Relaxed surfaces of Zr3Sc2N6 (C2/m)

Miller indices refer to the conventional cell with roughly a = 5.6 Å, b = 9.6 Å, c = 5.5 Å, beta = 109.4°. A slab's termination, or an adsorbate's site, needn't be the most stable one. Unless it was free, the lattice is the bulk crystal's, which may come from another functional.

A (131) slab (30 N, 10 Sc and 15 Zr atoms), relaxed in r2SCAN:
55
Lattice="7.1656 0 0 2.801 8.6745 0 0 0 24.4069" pbc="T T F"
N 5.008 0.703 7.432
Sc 5.711 2.951 7.707
Zr 1.574 4.465 7.696
N 6.664 5.01 7.72
Zr 7.075 7.243 7.713
Sc 9.877 8.664 7.746
Zr 2.972 1.446 7.792
N 0.716 2.155 7.753
N 3.576 3.455 7.802
N 9.11 6.61 7.795
N 5.072 8.114 7.785
N 1.454 4.372 9.734
N 2.734 1.511 9.928
Zr 7.828 2.16 9.911
N 5.8 3.043 9.893
Zr 6.425 5.071 9.897
Sc 9.274 6.534 9.934
N 7.052 7.109 9.859
Zr 4.975 7.917 9.879
N 2.921 8.64 9.913
Sc 3.554 3.644 9.951
N 4.25 5.791 10.117
N 4.968 7.962 12.07
Zr 0 0 12.203
Sc 2.886 1.426 12.156
N 0.656 2.016 12.151
Zr 5.734 2.882 12.177
N 3.701 3.541 12.206
N 6.266 5.133 12.201
Zr 4.232 5.792 12.23
N 4.999 0.713 12.337
N 9.31 6.658 12.256
Sc 7.08 7.249 12.251
N 5.717 2.884 14.29
N 7.046 0.034 14.494
Zr 4.992 0.758 14.528
N 2.915 1.565 14.548
Sc 0.693 2.14 14.473
Zr 3.542 3.604 14.51
Sc 6.413 5.03 14.456
N 4.166 5.631 14.514
Zr 2.138 6.514 14.496
N 7.233 7.163 14.479
N 8.513 4.302 14.673
N 4.895 0.56 16.622
N 0.857 2.065 16.612
N 6.391 5.219 16.605
Zr 6.994 7.229 16.615
Sc 0.09 0.01 16.661
Zr 2.892 1.432 16.694
N 3.303 3.664 16.687
Zr 8.393 4.209 16.711
Sc 4.256 5.723 16.699
N 9.251 6.52 16.654
N 4.958 7.972 16.975

A (10-1) slab (30 N, 10 Sc and 15 Zr atoms), relaxed in r2SCAN:
55
Lattice="6.4091 0 0 0 9.6744 0 0 0 24.4366" pbc="T T F"
N 3.228 0 7.427
Sc 4.771 1.647 7.728
N 0.183 3.095 7.745
Zr 1.718 4.837 7.666
N 0.183 6.579 7.745
Sc 4.771 8.027 7.728
N -0.001 0 7.78
Zr 1.682 1.572 7.803
N 3.112 3.081 7.799
N 3.112 6.594 7.799
Zr 1.682 8.102 7.803
N 1.618 4.837 9.685
Zr 6.359 0 9.929
N 1.499 1.702 9.944
N 4.898 1.72 9.904
Zr 6.39 3.273 9.86
Zr 6.39 6.401 9.86
N 1.499 7.973 9.944
N 4.898 7.955 9.904
Sc 3.207 3.213 9.952
Sc 3.207 6.462 9.952
N 4.826 4.837 10.104
N 6.351 0 12.037
Zr 4.77 1.583 12.218
Sc 1.566 1.651 12.218
N 3.267 3.099 12.193
N 6.273 3.099 12.244
Zr 4.77 4.837 12.218
N 3.267 6.576 12.193
N 6.273 6.576 12.244
Sc 1.566 8.023 12.218
Zr 4.77 8.092 12.218
N 3.19 0 12.4
N 4.714 4.837 14.333
Zr 3.181 0 14.507
N 1.632 1.702 14.493
N 4.643 1.72 14.533
Sc 6.333 3.213 14.485
Sc 6.333 6.462 14.485
N 1.632 7.973 14.493
N 4.643 7.955 14.533
Zr 3.151 3.273 14.576
Zr 3.151 6.401 14.576
N 1.513 4.837 14.752
Zr 1.45 1.572 16.634
N 0.019 3.081 16.638
N 0.019 6.594 16.638
Zr 1.45 8.102 16.634
N 3.132 0 16.657
Sc 4.769 1.647 16.708
N 2.948 3.095 16.692
N 2.948 6.579 16.692
Sc 4.769 8.027 16.708
Zr 1.413 4.837 16.77
N 6.312 0 17.009
